Relaxed surfaces of Cu2GeZnS4 (I-4)

Miller indices refer to the conventional cell with roughly a = 5.4 Å, c = 10.6 Å. A slab's termination, or an adsorbate's site, needn't be the most stable one. Unless it was free, the lattice is the bulk crystal's, which may come from another functional.

A (100) slab (8 Cu, 4 Ge, 16 S and 4 Zn atoms), relaxed in r2SCAN:
32
Lattice="5.3068 0 0 0 10.527 0 0 0 24.7523" pbc="T T F"
S 1.56 1.385 6.949
S 3.814 9.126 6.927
Ge 2.694 10.471 8.147
Zn 0.241 2.023 8.556
Cu 5.049 8.418 8.557
Cu 2.686 5.217 9.297
S 3.834 1.251 9.721
S 1.102 3.896 9.738
S 4.193 6.653 9.674
S 1.391 9.312 9.673
Cu 5.298 0.032 10.983
Cu 2.601 2.691 10.997
Zn 2.668 7.926 10.975
Ge 5.279 5.283 11.139
S 1.319 1.323 12.375
S 3.928 3.962 12.362
S 1.334 6.586 12.377
S 4.032 9.226 12.391
Ge 2.681 0.02 13.614
Zn 5.292 2.662 13.778
Cu 2.662 5.295 13.77
Cu 0.052 7.954 13.755
S 4.126 6.515 15.031
S 1.551 9.16 15.014
S 3.768 1.389 15.079
S 1.262 4.049 15.079
Cu 5.274 10.48 15.455
Cu 2.911 3.155 16.196
Zn 2.413 7.287 16.196
Ge 5.266 5.207 16.606
S 4.146 3.862 17.826
S 1.094 6.649 17.804

A (100) slab with CO added as an adsorbate (1 C, 16 Cu, 8 Ge, 1 O, 32 S and 8 Zn atoms), relaxed in r2SCAN with the first 36 atoms held:
66
Lattice="-10.6136 0 0 -5.3068 -10.527 0 0 0 24.7523" pbc="T T F"
S -14.361 -9.142 5.699
S -9.054 -9.142 5.699
S -6.8 -1.401 5.677
S -1.493 -1.401 5.677
Ge -7.92 -0.056 6.897
Ge -2.613 -0.056 6.897
Zn -10.373 -8.504 7.306
Zn -5.066 -8.504 7.306
Cu -10.871 -2.109 7.307
Cu -5.564 -2.109 7.307
Cu -13.234 -5.311 8.047
Cu -7.928 -5.311 8.047
S -11.728 -3.875 8.424
S -6.421 -3.875 8.424
S -9.222 -1.215 8.423
S -3.916 -1.215 8.423
S -12.086 -9.276 8.471
S -6.78 -9.276 8.471
S -9.512 -6.631 8.488
S -4.205 -6.631 8.488
Cu -10.622 -10.495 9.733
Cu -5.315 -10.495 9.733
Cu -13.319 -7.836 9.747
Cu -8.012 -7.836 9.747
Zn -7.945 -2.601 9.725
Zn -2.639 -2.601 9.725
Ge -10.641 -5.244 9.889
Ge -5.334 -5.244 9.889
S -14.601 -9.204 11.125
S -9.294 -9.204 11.125
S -11.992 -6.565 11.112
S -6.685 -6.565 11.112
S -9.279 -3.941 11.127
S -3.973 -3.941 11.127
S -6.582 -1.301 11.141
S -1.275 -1.301 11.141
Ge -13.215 -10.51 12.364
Ge -7.961 -10.512 12.364
Zn -10.613 -7.856 12.508
Zn -5.328 -7.87 12.53
Cu -7.963 -5.243 12.519
Cu -2.654 -5.238 12.518
Cu -10.55 -2.56 12.513
Cu -5.278 -2.613 12.481
S -3.924 -1.266 13.735
S -12.023 -9.219 13.8
S -6.864 -9.149 13.833
S -9.367 -6.47 13.837
S -4.034 -6.5 13.826
S -11.825 -3.985 13.766
S -6.497 -4.025 13.779
S -9.047 -1.356 13.774
Cu -0.033 -0.046 14.188
Cu -12.97 -7.481 14.831
Zn -2.965 -3.11 14.817
Cu -7.701 -7.355 14.942
Zn -8.227 -3.277 14.934
Cu -10.55 -10.461 14.974
Ge -10.71 -5.313 15.342
Ge -5.32 -5.316 15.343
S -11.827 -6.695 16.522
S -9.558 -3.887 16.545
S -4.177 -3.844 16.495
S -6.454 -6.648 16.569
C -10.491 -10.366 16.794
O -10.444 -10.309 17.922

A (100) slab with CO added as an adsorbate (1 C, 16 Cu, 8 Ge, 1 O, 32 S and 8 Zn atoms), relaxed in r2SCAN with the first 36 atoms held:
66
Lattice="-10.6136 0 0 -5.3068 -10.527 0 0 0 24.7523" pbc="T T F"
S -14.361 -9.142 5.699
S -9.054 -9.142 5.699
S -6.8 -1.401 5.677
S -1.493 -1.401 5.677
Ge -7.92 -0.056 6.897
Ge -2.613 -0.056 6.897
Zn -10.373 -8.504 7.306
Zn -5.066 -8.504 7.306
Cu -10.871 -2.109 7.307
Cu -5.564 -2.109 7.307
Cu -13.234 -5.311 8.047
Cu -7.928 -5.311 8.047
S -11.728 -3.875 8.424
S -6.421 -3.875 8.424
S -9.222 -1.215 8.423
S -3.916 -1.215 8.423
S -12.086 -9.276 8.471
S -6.78 -9.276 8.471
S -9.512 -6.631 8.488
S -4.205 -6.631 8.488
Cu -10.622 -10.495 9.733
Cu -5.315 -10.495 9.733
Cu -13.319 -7.836 9.747
Cu -8.012 -7.836 9.747
Zn -7.945 -2.601 9.725
Zn -2.639 -2.601 9.725
Ge -10.641 -5.244 9.889
Ge -5.334 -5.244 9.889
S -14.601 -9.204 11.125
S -9.294 -9.204 11.125
S -11.992 -6.565 11.112
S -6.685 -6.565 11.112
S -9.279 -3.941 11.127
S -3.973 -3.941 11.127
S -6.582 -1.301 11.141
S -1.275 -1.301 11.141
Ge -7.87 -10.485 12.392
Ge -7.975 -0.022 12.352
Zn -10.632 -7.877 12.488
Zn -5.304 -7.825 12.51
Cu -7.987 -5.251 12.544
Cu -2.656 -5.234 12.483
Cu -10.565 -2.589 12.511
Cu -5.256 -2.564 12.525
S -12.159 -9.162 13.749
S -9.386 -6.539 13.835
S -4.039 -6.437 13.823
S -11.831 -4.028 13.756
S -6.568 -3.957 13.784
S -3.737 -1.345 13.765
S -9.235 -1.221 13.801
S -6.68 -9.182 13.859
Cu -5.351 -0.059 14.185
Cu -15.281 -9.789 14.768
Cu -7.661 -7.436 14.837
Zn -8.399 -3.207 14.849
Zn -2.907 -3.229 14.941
Cu -13.528 -7.87 15.211
Ge -10.79 -5.431 15.3
Ge -5.4 -5.274 15.322
C -14.438 -9.079 16.38
S -12.003 -6.774 16.474
S -6.504 -6.653 16.516
S -9.616 -4.021 16.5
S -4.256 -3.85 16.532
O -14.524 -9.384 17.483

A (100) slab with CO added as an adsorbate (1 C, 16 Cu, 8 Ge, 1 O, 32 S and 8 Zn atoms), relaxed in r2SCAN with the first 36 atoms held:
66
Lattice="-10.6136 0 0 -5.3068 -10.527 0 0 0 24.7523" pbc="T T F"
S -14.361 -9.142 5.699
S -9.054 -9.142 5.699
S -6.8 -1.401 5.677
S -1.493 -1.401 5.677
Ge -7.92 -0.056 6.897
Ge -2.613 -0.056 6.897
Zn -10.373 -8.504 7.306
Zn -5.066 -8.504 7.306
Cu -10.871 -2.109 7.307
Cu -5.564 -2.109 7.307
Cu -13.234 -5.311 8.047
Cu -7.928 -5.311 8.047
S -11.728 -3.875 8.424
S -6.421 -3.875 8.424
S -9.222 -1.215 8.423
S -3.916 -1.215 8.423
S -12.086 -9.276 8.471
S -6.78 -9.276 8.471
S -9.512 -6.631 8.488
S -4.205 -6.631 8.488
Cu -10.622 -10.495 9.733
Cu -5.315 -10.495 9.733
Cu -13.319 -7.836 9.747
Cu -8.012 -7.836 9.747
Zn -7.945 -2.601 9.725
Zn -2.639 -2.601 9.725
Ge -10.641 -5.244 9.889
Ge -5.334 -5.244 9.889
S -14.601 -9.204 11.125
S -9.294 -9.204 11.125
S -11.992 -6.565 11.112
S -6.685 -6.565 11.112
S -9.279 -3.941 11.127
S -3.973 -3.941 11.127
S -6.582 -1.301 11.141
S -1.275 -1.301 11.141
Ge -13.248 -10.516 12.365
Ge -7.922 -10.497 12.363
Zn -10.638 -7.871 12.513
Zn -5.285 -7.823 12.537
Cu -7.967 -5.244 12.528
Cu -2.666 -5.249 12.505
Cu -10.558 -2.573 12.505
Cu -5.252 -2.567 12.507
S -12.166 -9.125 13.8
S -6.822 -9.127 13.817
S -9.371 -6.501 13.827
S -11.823 -4.012 13.753
S -6.485 -4.021 13.771
S -9.058 -1.379 13.774
S -3.759 -1.347 13.765
S -3.969 -6.511 13.884
Cu -10.6 -0.007 14.231
Cu -5.355 -0.035 14.188
Cu -7.702 -7.378 14.934
Zn -8.232 -3.318 14.939
Zn -2.898 -3.221 14.939
Ge -10.736 -5.363 15.31
Ge -5.328 -5.322 15.333
Cu -13.441 -7.833 15.414
C -14.38 -8.959 16.512
S -11.871 -6.693 16.528
S -9.583 -3.944 16.527
S -4.222 -3.864 16.541
S -6.476 -6.641 16.561
O -14.855 -9.626 17.299

A (100) slab (16 Cu, 8 Ge, 32 S and 8 Zn atoms), relaxed in r2SCAN with the first 36 atoms held:
64
Lattice="-10.6136 0 0 -5.3068 -10.527 0 0 0 24.7523" pbc="T T F"
S -14.361 -9.142 5.699
S -9.054 -9.142 5.699
S -6.8 -1.401 5.677
S -1.493 -1.401 5.677
Ge -7.92 -0.056 6.897
Ge -2.613 -0.056 6.897
Zn -10.373 -8.504 7.306
Zn -5.066 -8.504 7.306
Cu -10.871 -2.109 7.307
Cu -5.564 -2.109 7.307
Cu -13.234 -5.311 8.047
Cu -7.928 -5.311 8.047
S -11.728 -3.875 8.424
S -6.421 -3.875 8.424
S -9.222 -1.215 8.423
S -3.916 -1.215 8.423
S -12.086 -9.276 8.471
S -6.78 -9.276 8.471
S -9.512 -6.631 8.488
S -4.205 -6.631 8.488
Cu -10.622 -10.495 9.733
Cu -5.315 -10.495 9.733
Cu -13.319 -7.836 9.747
Cu -8.012 -7.836 9.747
Zn -7.945 -2.601 9.725
Zn -2.639 -2.601 9.725
Ge -10.641 -5.244 9.889
Ge -5.334 -5.244 9.889
S -14.601 -9.204 11.125
S -9.294 -9.204 11.125
S -11.992 -6.565 11.112
S -6.685 -6.565 11.112
S -9.279 -3.941 11.127
S -3.973 -3.941 11.127
S -6.582 -1.301 11.141
S -1.275 -1.301 11.141
Ge -13.239 -10.508 12.364
Ge -7.933 -10.507 12.365
Zn -10.628 -7.865 12.526
Zn -5.322 -7.865 12.526
Cu -7.955 -5.236 12.52
Cu -2.648 -5.235 12.52
Cu -10.561 -2.573 12.504
Cu -5.253 -2.573 12.504
S -12.153 -9.137 13.828
S -6.846 -9.137 13.829
S -9.355 -6.479 13.832
S -4.047 -6.479 13.831
S -11.797 -4.011 13.78
S -6.491 -4.012 13.779
S -9.064 -1.367 13.764
S -3.758 -1.367 13.765
Cu -5.339 -0.044 14.208
Cu -0.033 -0.046 14.205
Cu -13.012 -7.37 14.949
Cu -7.706 -7.373 14.947
Zn -8.201 -3.241 14.946
Zn -2.896 -3.241 14.945
Ge -10.658 -5.319 15.357
Ge -5.352 -5.319 15.355
S -11.777 -6.663 16.579
S -6.471 -6.663 16.577
S -9.521 -3.878 16.554
S -4.216 -3.879 16.553

A (100) slab (16 Cu, 8 Ge, 32 S and 8 Zn atoms), relaxed in HSE06+D4 with the first 36 atoms held:
64
Lattice="-10.6136 0 0 -5.3068 -10.527 0 0 0 24.7523" pbc="T T F"
S -14.361 -9.142 5.699
S -9.054 -9.142 5.699
S -6.8 -1.401 5.677
S -1.493 -1.401 5.677
Ge -7.92 -0.056 6.897
Ge -2.613 -0.056 6.897
Zn -10.373 -8.504 7.306
Zn -5.066 -8.504 7.306
Cu -10.871 -2.109 7.307
Cu -5.564 -2.109 7.307
Cu -13.234 -5.311 8.047
Cu -7.928 -5.311 8.047
S -11.728 -3.875 8.424
S -6.421 -3.875 8.424
S -9.222 -1.215 8.423
S -3.916 -1.215 8.423
S -12.086 -9.276 8.471
S -6.78 -9.276 8.471
S -9.512 -6.631 8.488
S -4.205 -6.631 8.488
Cu -10.622 -10.495 9.733
Cu -5.315 -10.495 9.733
Cu -13.319 -7.836 9.747
Cu -8.012 -7.836 9.747
Zn -7.945 -2.601 9.725
Zn -2.639 -2.601 9.725
Ge -10.641 -5.244 9.889
Ge -5.334 -5.244 9.889
S -14.601 -9.204 11.125
S -9.294 -9.204 11.125
S -11.992 -6.565 11.112
S -6.685 -6.565 11.112
S -9.279 -3.941 11.127
S -3.973 -3.941 11.127
S -6.582 -1.301 11.141
S -1.275 -1.301 11.141
Ge -13.242 -10.51 12.326
Ge -7.935 -10.51 12.326
Zn -10.63 -7.863 12.512
Zn -5.323 -7.863 12.512
Cu -7.953 -5.235 12.518
Cu -2.646 -5.235 12.518
Cu -10.557 -2.572 12.505
Cu -5.25 -2.572 12.505
S -9.031 -1.349 13.736
S -3.725 -1.349 13.736
S -12.165 -9.158 13.77
S -6.858 -9.158 13.77
S -9.376 -6.473 13.817
S -4.069 -6.473 13.817
S -11.783 -4.02 13.781
S -6.476 -4.02 13.781
Cu -5.332 -0.047 14.223
Cu -0.025 -0.047 14.223
Cu -13.028 -7.387 14.93
Cu -7.721 -7.387 14.93
Zn -8.187 -3.231 14.934
Zn -2.88 -3.231 14.934
Ge -10.654 -5.32 15.33
Ge -5.348 -5.32 15.33
S -9.529 -3.878 16.524
S -4.222 -3.878 16.524
S -11.769 -6.652 16.551
S -6.462 -6.652 16.551
